Relaxed structures from a DFT study of SiMe3(NEt2) adsorbed on amorphous SiO2 with 2.1 OSiMe3 and 2.1 OH per nm²

They can include metastable forms and reference structures, such as a clean host or a free molecule. Learned potentials proposed many of the starting structures, and made any amorphous part.

A slab (C16H55NO60Si33), relaxed in r2SCAN+rVV10 with the first 34 atoms held:
165
Lattice="12.0481 0 0 -0.1842 12.0409 0 0 0 35" pbc="T T F"
H 6.495 8.504 5
H 1.397 2.37 5.221
H 5.891 4.253 5.189
H 11.44 11.547 5.236
O 0.269 11.591 5.618
O 0.771 2.226 5.933
O 8.161 3.645 6.092
H 10.633 4.226 6.212
Si 6.606 3.958 6.436
Si 6.571 8.685 6.449
Si 0.771 0.764 6.654
O 7.192 10.182 6.744
H 2.94 4.14 6.884
Si 9.444 3.98 7.027
O 5.941 2.668 7.147
O 7.549 7.546 7.092
O 5.076 8.57 7.086
O 2.237 0.405 7.21
O 6.488 5.182 7.481
O 9.145 0.083 7.704
O 11.695 0.874 7.784
O 9.067 5.368 7.81
O 3.884 10.753 7.875
O 9.703 2.679 7.951
Si 7.654 6.183 7.968
Si 7.948 10.878 8
Si 3.326 0.06 8.346
Si 10.2 1.178 8.301
Si 4.285 9.267 8.312
O 8.806 9.659 8.647
O 2.967 8.441 8.835
O 6.863 11.426 9.101
O 5.329 9.28 9.562
O 2.308 11.819 9.685
Si 3.014 4.298 8.331
O 3.013 5.894 8.458
O 4.471 1.163 8.66
Si 5.363 2.514 8.665
O 4.384 3.747 8.989
O 1.806 3.602 9.16
O 7.32 6.441 9.528
Si 2.849 7.019 9.575
O 6.534 2.61 9.797
O 10.34 1.098 9.906
Si 9.206 9.477 10.211
O 1.409 6.783 10.284
O 10.68 10.036 10.48
O 11.738 3.265 10.558
O 4.141 7.023 10.572
Si 1.306 3.32 10.678
O 9.016 7.967 10.717
Si 7.103 11.477 10.702
O 9.038 3.17 10.778
Si 10.455 2.362 10.928
Si 4.969 8.393 10.909
Si 7.605 2.43 11.001
Si 7.672 7.082 10.962
Si 2.015 0.297 11.139
O 7.939 0.85 11.078
O 8.179 10.354 11.105
O 1.98 1.93 11.219
O 0.327 11.836 11.378
O 6.415 7.987 11.502
O 1.699 4.58 11.653
O 5.854 11.261 11.704
Si 1.168 6.125 11.758
O 3.963 9.244 11.842
Si 11.404 10.629 11.798
O 7.976 6.01 12.114
O 0.223 9.378 12.34
O 2.772 11.629 12.261
O 10.713 1.848 12.427
O 11.71 6.144 12.361
O 7.096 2.771 12.502
O 1.944 7.202 12.715
O 10.313 11.272 12.841
Si 3.366 10.272 12.939
Si 1.14 8.489 13.343
H 7.981 10.264 13.358
Si 5.957 11.216 13.351
Si 10.292 0.731 13.509
H 4.367 3.379 13.582
Si 8.305 6.255 13.703
Si 7.331 1.852 13.839
H 5.21 4.914 13.838
O 9.715 7.068 13.803
O 6.223 0.684 13.882
O 8.753 1.077 13.909
Si 11.242 6.566 13.888
O 2.267 9.519 13.867
O 7.15 10.233 13.851
O 4.571 10.651 13.934
H 6.987 8.034 14.209
C 4.633 4.127 14.334
O 8.573 4.869 14.446
O 7.122 7.101 14.418
O 0.106 7.842 14.399
H 7.915 4.217 14.732
H 3.704 4.582 14.686
O 11.206 0.824 14.818
O 11.499 5.347 14.884
O 7.047 2.796 15.117
H 10.696 9.7 15.229
H 1.389 11.106 15.503
Si 5.583 3.375 15.746
H 4.882 7.222 15.697
H 9.216 10.527 15.733
H 4.374 1.21 15.792
H 3.39 8.167 15.771
H 0.793 2.901 15.961
C 10.264 10.349 15.993
H 1.946 4.209 16.238
Si 11.213 11.939 16.193
C 4.002 7.438 16.306
H 3.414 6.52 16.407
C 0.981 11.614 16.38
H 1.726 0.5 16.522
C 4.657 1.968 16.525
Si 11.683 5.016 16.499
H 6.536 5.51 16.538
H 9.719 3.51 16.596
C 1.012 3.765 16.593
H 3.591 10.159 16.637
H 8.04 8.077 16.71
H 10.267 9.791 16.933
H 4.996 11.154 16.885
H 3.742 2.343 16.992
C 6.087 4.633 17.009
H 1.024 7.016 17.012
H 7.414 11.259 17.027
H 9.311 5.144 17.114
C 10.077 4.367 17.169
H 1.17 10.974 17.245
H 5.253 1.484 17.302
H 11.36 7.338 17.287
C 0.097 6.585 17.396
C 4.372 10.398 17.366
H 9.702 1.126 17.525
C 10.757 0.871 17.642
H 1.178 3.413 17.615
H 5.218 4.969 17.579
N 5.177 9.205 17.607
H 6.81 4.209 17.711
C 4.413 7.967 17.676
H 11.316 1.799 17.768
C 7.877 8.006 17.788
H 7.501 7.002 18.002
C 7.383 11.029 18.095
H 10.18 4.064 18.215
H 5.021 7.209 18.182
H 3.516 8.096 18.303
H 8.843 8.098 18.293
Si 6.702 9.317 18.417
H 3.128 11.861 18.385
H 0.227 6.392 18.464
H 8.403 11.1 18.477
H 10.86 0.292 18.563
C 3.738 10.988 18.625
H 6.795 11.806 18.591
H 3.1 10.258 19.128
H 4.506 11.301 19.336
C 6.557 9.055 20.273
H 6.109 8.083 20.497
H 5.937 9.819 20.748
H 7.539 9.076 20.755

A slab (C16H55NO60Si33), relaxed in r2SCAN+rVV10 with the first 34 atoms held:
165
Lattice="12.0481 0 0 -0.1842 12.0409 0 0 0 35" pbc="T T F"
H 6.495 8.504 5
H 1.397 2.37 5.221
H 5.891 4.253 5.189
H 11.44 11.547 5.236
O 0.269 11.591 5.618
O 0.771 2.226 5.933
O 8.161 3.645 6.092
H 10.633 4.226 6.212
Si 6.606 3.958 6.436
Si 6.571 8.685 6.449
Si 0.771 0.764 6.654
O 7.192 10.182 6.744
H 2.94 4.14 6.884
Si 9.444 3.98 7.027
O 5.941 2.668 7.147
O 7.549 7.546 7.092
O 5.076 8.57 7.086
O 2.237 0.405 7.21
O 6.488 5.182 7.481
O 9.145 0.083 7.704
O 11.695 0.874 7.784
O 9.067 5.368 7.81
O 3.884 10.753 7.875
O 9.703 2.679 7.951
Si 7.654 6.183 7.968
Si 7.948 10.878 8
Si 3.326 0.06 8.346
Si 10.2 1.178 8.301
Si 4.285 9.267 8.312
O 8.806 9.659 8.647
O 2.967 8.441 8.835
O 6.863 11.426 9.101
O 5.329 9.28 9.562
O 2.308 11.819 9.685
Si 3.017 4.296 8.331
O 3.018 5.893 8.456
O 4.472 1.162 8.659
Si 5.366 2.513 8.667
O 4.387 3.745 8.99
O 1.808 3.599 9.16
O 7.319 6.438 9.528
Si 2.851 7.018 9.572
O 6.536 2.605 9.802
O 10.34 1.095 9.906
Si 9.202 9.473 10.212
O 1.409 6.779 10.277
O 10.675 10.029 10.487
O 11.739 3.259 10.561
O 4.14 7.023 10.572
Si 1.307 3.317 10.679
O 9.01 7.964 10.72
Si 7.099 11.48 10.699
O 9.042 3.165 10.784
Si 10.458 2.355 10.934
Si 4.967 8.393 10.909
Si 7.609 2.427 11.008
Si 7.667 7.079 10.964
Si 2.011 0.293 11.139
O 7.944 0.846 11.083
O 8.17 10.349 11.104
O 1.979 1.926 11.22
O 0.322 11.83 11.373
O 6.412 7.986 11.502
O 1.701 4.578 11.651
O 5.838 11.274 11.688
Si 1.169 6.123 11.75
O 3.965 9.245 11.847
Si 11.402 10.624 11.804
O 7.964 6.009 12.12
O 11.708 6.142 12.347
O 0.224 9.375 12.347
O 2.763 11.623 12.263
O 10.719 1.837 12.432
O 7.104 2.766 12.511
O 1.945 7.199 12.708
O 10.313 11.267 12.846
Si 3.36 10.269 12.943
H 7.922 10.182 13.198
Si 1.144 8.482 13.345
Si 5.954 11.214 13.333
Si 10.301 0.723 13.521
H 4.303 3.318 13.571
H 5.221 4.823 13.714
Si 8.302 6.253 13.708
O 9.715 7.06 13.796
O 7.149 10.207 13.78
O 6.239 0.674 13.879
O 8.769 1.088 13.932
Si 7.34 1.848 13.851
Si 11.242 6.555 13.876
O 2.269 9.51 13.875
O 4.567 10.663 13.931
H 6.985 8.028 14.211
C 4.621 4.097 14.27
O 8.569 4.865 14.449
O 7.13 7.101 14.437
O 0.111 7.822 14.396
H 3.722 4.617 14.614
H 7.909 4.215 14.739
O 11.231 0.802 14.82
O 11.491 5.327 14.861
O 7.033 2.793 15.125
H 10.874 9.664 15.264
H 1.502 11.182 15.626
Si 5.562 3.398 15.715
H 9.361 10.446 15.722
H 4.397 1.215 15.858
H 0.653 2.794 15.862
H 4.294 9.141 15.968
C 10.406 10.306 16.01
H 1.893 4.026 16.105
H 4.978 7.532 16.186
H 7.315 10.811 16.166
Si 11.267 11.944 16.211
H 6.559 5.543 16.415
H 1.739 0.654 16.54
C 4.612 2.036 16.546
C 0.951 3.632 16.496
Si 11.701 4.964 16.466
C 1.048 11.731 16.453
H 9.681 3.542 16.641
C 4.321 8.279 16.639
H 5.706 11.361 16.623
H 3.311 7.857 16.67
H 7.291 0.359 16.912
H 3.658 2.432 16.905
C 6.04 4.724 16.919
H 8.029 8.772 16.934
C 6.757 11.363 16.923
H 1.219 6.817 16.974
H 10.41 9.762 16.96
H 9.338 5.203 17.11
C 10.079 4.404 17.18
H 11.602 7.317 17.25
H 5.15 1.63 17.405
H 5.146 5.14 17.39
C 0.253 6.485 17.361
H 1.25 11.168 17.368
H 9.627 1.018 17.456
H 1.138 3.255 17.504
C 10.688 0.826 17.634
H 7.096 7.453 17.586
H 6.689 4.334 17.707
H 11.177 1.784 17.811
C 7.573 8.399 17.863
H 10.188 4.131 18.233
Si 4.904 8.786 18.348
N 6.55 9.32 18.345
C 6.926 10.725 18.298
H 3.826 11.041 18.297
H 0.367 6.285 18.43
H 9.412 7.434 18.491
H 10.768 0.234 18.55
H 7.97 10.826 18.62
C 8.659 8.116 18.895
C 3.826 10.181 18.971
H 6.333 11.278 19.033
H 2.793 9.83 19.051
H 9.17 9.032 19.199
H 5.511 6.558 19.285
H 3.775 6.839 19.417
C 4.756 7.317 19.501
H 8.225 7.664 19.788
H 4.134 10.523 19.962
H 4.893 7.629 20.539

A slab (C16H55NO60Si33), relaxed in r2SCAN+rVV10 with the first 34 atoms held:
165
Lattice="12.0481 0 0 -0.1842 12.0409 0 0 0 35" pbc="T T F"
H 6.495 8.504 5
H 1.397 2.37 5.221
H 5.891 4.253 5.189
H 11.44 11.547 5.236
O 0.269 11.591 5.618
O 0.771 2.226 5.933
O 8.161 3.645 6.092
H 10.633 4.226 6.212
Si 6.606 3.958 6.436
Si 6.571 8.685 6.449
Si 0.771 0.764 6.654
O 7.192 10.182 6.744
H 2.94 4.14 6.884
Si 9.444 3.98 7.027
O 5.941 2.668 7.147
O 7.549 7.546 7.092
O 5.076 8.57 7.086
O 2.237 0.405 7.21
O 6.488 5.182 7.481
O 9.145 0.083 7.704
O 11.695 0.874 7.784
O 9.067 5.368 7.81
O 3.884 10.753 7.875
O 9.703 2.679 7.951
Si 7.654 6.183 7.968
Si 7.948 10.878 8
Si 3.326 0.06 8.346
Si 10.2 1.178 8.301
Si 4.285 9.267 8.312
O 8.806 9.659 8.647
O 2.967 8.441 8.835
O 6.863 11.426 9.101
O 5.329 9.28 9.562
O 2.308 11.819 9.685
Si 3.015 4.297 8.331
O 3.024 5.894 8.451
O 4.473 1.162 8.661
Si 5.366 2.514 8.668
O 4.384 3.743 8.991
O 1.805 3.606 9.162
O 7.323 6.432 9.533
Si 2.856 7.017 9.569
O 6.533 2.615 9.807
O 10.335 1.09 9.907
Si 9.204 9.47 10.21
O 1.413 6.78 10.27
O 10.686 10.014 10.464
O 11.734 3.254 10.562
O 4.143 7.022 10.571
Si 1.301 3.318 10.679
O 9.009 7.962 10.722
Si 7.104 11.476 10.7
O 9.043 3.163 10.791
Si 10.456 2.347 10.936
Si 4.966 8.394 10.908
Si 7.606 2.432 11.012
Si 7.666 7.077 10.97
Si 2.009 0.294 11.137
O 7.932 0.851 11.082
O 8.183 10.356 11.102
O 1.974 1.927 11.219
O 0.321 11.825 11.365
O 6.411 7.991 11.5
O 1.684 4.58 11.654
Si 1.161 6.128 11.741
O 5.848 11.261 11.693
O 3.96 9.244 11.843
Si 11.412 10.606 11.781
O 7.956 6.022 12.144
O 11.691 6.18 12.311
O 0.239 9.361 12.321
O 2.761 11.626 12.261
O 10.722 1.821 12.433
O 7.115 2.777 12.522
O 1.946 7.187 12.711
O 10.312 11.236 12.82
Si 3.357 10.271 12.939
Si 1.145 8.476 13.338
Si 5.946 11.225 13.338
H 7.976 10.279 13.367
Si 10.296 0.687 13.499
Si 8.276 6.32 13.729
Si 7.348 1.836 13.846
O 9.715 7.082 13.802
O 7.133 10.232 13.838
O 6.219 0.691 13.87
O 8.755 1.028 13.887
Si 11.236 6.566 13.852
O 2.264 9.511 13.866
O 4.562 10.665 13.926
H 7.006 8.161 14.126
H 4.464 4.104 14.205
O 7.128 7.243 14.403
O 0.106 7.828 14.389
O 8.486 4.974 14.559
H 7.848 4.26 14.71
O 11.207 0.743 14.813
O 11.502 5.31 14.793
H 5.467 5.38 14.916
O 7.115 2.76 15.143
C 4.854 4.505 15.146
H 10.652 9.65 15.164
H 3.904 7.335 15.391
H 4.191 1.401 15.559
H 0.537 2.591 15.566
H 1.913 3.694 15.58
H 1.38 10.986 15.642
H 4.002 4.855 15.735
H 4.8 8.826 15.704
H 9.179 10.452 15.731
C 10.233 10.269 15.959
Si 5.796 3.215 16.098
C 1.016 3.394 16.128
C 4.11 8.102 16.143
Si 11.173 11.858 16.198
Si 11.915 4.841 16.328
H 3.173 8.624 16.349
C 4.73 1.735 16.448
C 0.935 11.541 16.472
H 1.676 0.432 16.588
H 1.651 6.537 16.645
H 9.791 3.635 16.71
H 6.831 10.581 16.656
H 5.316 0.89 16.817
H 7.832 7.589 16.839
H 10.262 9.676 16.877
H 1.334 2.995 17.096
H 5.589 6.898 17.124
H 3.99 1.991 17.213
C 10.346 4.419 17.229
C 0.746 6.244 17.184
H 9.702 5.301 17.273
H 0.111 7.129 17.267
H 9.596 1.072 17.402
H 7.254 4.72 17.368
C 4.708 7.481 17.4
H 1.085 10.947 17.378
C 10.632 0.789 17.608
C 6.559 3.921 17.633
C 7 10.655 17.734
H 11.197 1.703 17.794
H 3.991 6.765 17.828
C 7.917 7.722 17.92
H 8.014 11.033 17.892
H 8.944 8.023 18.142
H 3.699 9.998 18.056
H 6.309 11.402 18.134
H 7.117 3.164 18.188
H 1.039 5.945 18.194
H 10.537 4.088 18.253
H 5.8 4.342 18.297
H 7.751 6.755 18.402
N 5.107 8.447 18.418
H 10.639 0.197 18.527
Si 6.739 9.005 18.595
H 2.326 8.027 18.745
C 4.051 9.347 18.871
C 2.856 8.629 19.485
H 4.48 10.016 19.623
H 2.147 9.355 19.887
H 3.177 7.97 20.294
C 7.11 9.266 20.413
H 8.136 9.617 20.548
H 6.452 10.006 20.874
H 6.999 8.332 20.968

A slab (C16H55NO60Si33), relaxed in r2SCAN+rVV10 with the first 34 atoms held:
165
Lattice="12.0481 0 0 -0.1842 12.0409 0 0 0 35" pbc="T T F"
H 6.495 8.504 5
H 1.397 2.37 5.221
H 5.891 4.253 5.189
H 11.44 11.547 5.236
O 0.269 11.591 5.618
O 0.771 2.226 5.933
O 8.161 3.645 6.092
H 10.633 4.226 6.212
Si 6.606 3.958 6.436
Si 6.571 8.685 6.449
Si 0.771 0.764 6.654
O 7.192 10.182 6.744
H 2.94 4.14 6.884
Si 9.444 3.98 7.027
O 5.941 2.668 7.147
O 7.549 7.546 7.092
O 5.076 8.57 7.086
O 2.237 0.405 7.21
O 6.488 5.182 7.481
O 9.145 0.083 7.704
O 11.695 0.874 7.784
O 9.067 5.368 7.81
O 3.884 10.753 7.875
O 9.703 2.679 7.951
Si 7.654 6.183 7.968
Si 7.948 10.878 8
Si 3.326 0.06 8.346
Si 10.2 1.178 8.301
Si 4.285 9.267 8.312
O 8.806 9.659 8.647
O 2.967 8.441 8.835
O 6.863 11.426 9.101
O 5.329 9.28 9.562
O 2.308 11.819 9.685
Si 3.015 4.297 8.331
O 3.018 5.893 8.456
O 4.473 1.162 8.66
Si 5.365 2.513 8.667
O 4.385 3.744 8.99
O 1.806 3.602 9.159
O 7.321 6.438 9.529
Si 2.85 7.018 9.572
O 6.536 2.61 9.801
O 10.343 1.097 9.907
Si 9.204 9.475 10.21
O 1.407 6.777 10.277
O 10.68 10.035 10.474
O 11.739 3.263 10.567
O 4.139 7.023 10.572
Si 1.308 3.319 10.679
O 9.015 7.965 10.717
Si 7.103 11.477 10.702
O 9.043 3.165 10.791
Si 10.459 2.355 10.937
Si 4.968 8.392 10.908
Si 7.608 2.428 11.007
Si 7.671 7.082 10.964
Si 2.015 0.296 11.139
O 7.943 0.848 11.077
O 8.176 10.351 11.104
O 1.979 1.928 11.218
O 0.33 11.826 11.38
O 6.413 7.986 11.501
O 1.707 4.579 11.651
O 5.853 11.269 11.704
Si 1.172 6.123 11.752
O 3.965 9.246 11.842
Si 11.402 10.621 11.794
O 7.973 6.015 12.122
O 0.21 9.364 12.338
O 2.778 11.633 12.258
O 10.724 1.833 12.435
O 11.717 6.135 12.362
O 7.1 2.765 12.511
O 1.947 7.207 12.703
O 10.31 11.259 12.836
Si 3.364 10.275 12.935
Si 1.138 8.486 13.339
Si 5.956 11.219 13.35
H 7.976 10.259 13.352
Si 10.297 0.714 13.514
H 4.376 3.29 13.677
Si 8.309 6.271 13.709
Si 7.34 1.847 13.849
O 9.728 7.067 13.801
O 7.144 10.224 13.841
O 6.226 0.683 13.892
O 8.758 1.063 13.907
H 5.176 4.855 13.879
Si 11.251 6.554 13.89
O 2.26 9.524 13.857
O 4.569 10.652 13.932
H 7.024 8.072 14.183
C 4.633 4.065 14.405
O 7.143 7.143 14.421
O 0.119 7.827 14.403
O 8.565 4.89 14.463
H 7.915 4.22 14.728
O 11.206 0.779 14.829
H 3.697 4.5 14.765
O 11.499 5.332 14.883
O 7.08 2.79 15.131
H 3.105 7.118 15.072
H 10.634 9.664 15.221
H 4.778 7.006 15.609
H 9.168 10.509 15.734
H 1.375 11.025 15.667
Si 5.633 3.364 15.809
H 4.447 1.194 15.907
H 0.74 2.839 15.94
C 3.753 7.16 15.951
H 3.809 9.313 16.004
C 10.213 10.312 15.991
H 1.923 4.117 16.24
Si 11.166 11.898 16.217
Si 11.673 4.97 16.493
H 5.354 10.829 16.534
C 0.93 11.592 16.488
H 1.662 0.493 16.581
C 4.756 1.95 16.631
H 9.69 3.486 16.584
C 0.975 3.692 16.582
H 6.646 5.501 16.553
H 3.489 6.325 16.606
H 6.189 8.427 16.663
C 3.607 8.486 16.692
H 10.21 9.747 16.928
C 6.166 4.648 17.037
H 1.06 6.917 17.041
H 2.565 8.618 17.006
H 7.046 10.713 17.029
H 3.86 2.314 17.141
H 9.298 5.121 17.106
C 10.058 4.339 17.158
H 11.405 7.303 17.283
C 6.02 10.475 17.323
H 5.391 1.464 17.376
C 0.111 6.521 17.407
H 1.093 11.022 17.406
H 9.568 1.053 17.451
C 10.617 0.809 17.635
H 1.123 3.325 17.601
H 5.305 5.029 17.591
C 5.847 8.974 17.551
H 11.151 1.743 17.816
H 6.869 4.22 17.756
N 4.474 8.6 17.858
H 10.161 4.032 18.202
H 5.781 11.029 18.233
H 6.501 8.656 18.366
H 10.666 0.213 18.55
H 0.214 6.325 18.478
H 2.749 6.116 18.927
H 1.48 8.956 19.051
Si 3.859 8.289 19.437
H 2.451 10.335 19.58
H 4.334 5.854 19.659
C 3.437 6.476 19.697
C 2.283 9.265 19.725
H 6.048 8.182 20.637
H 5.436 9.838 20.59
H 2.958 6.313 20.666
C 5.145 8.791 20.699
H 1.921 9.115 20.745
H 4.736 8.665 21.704
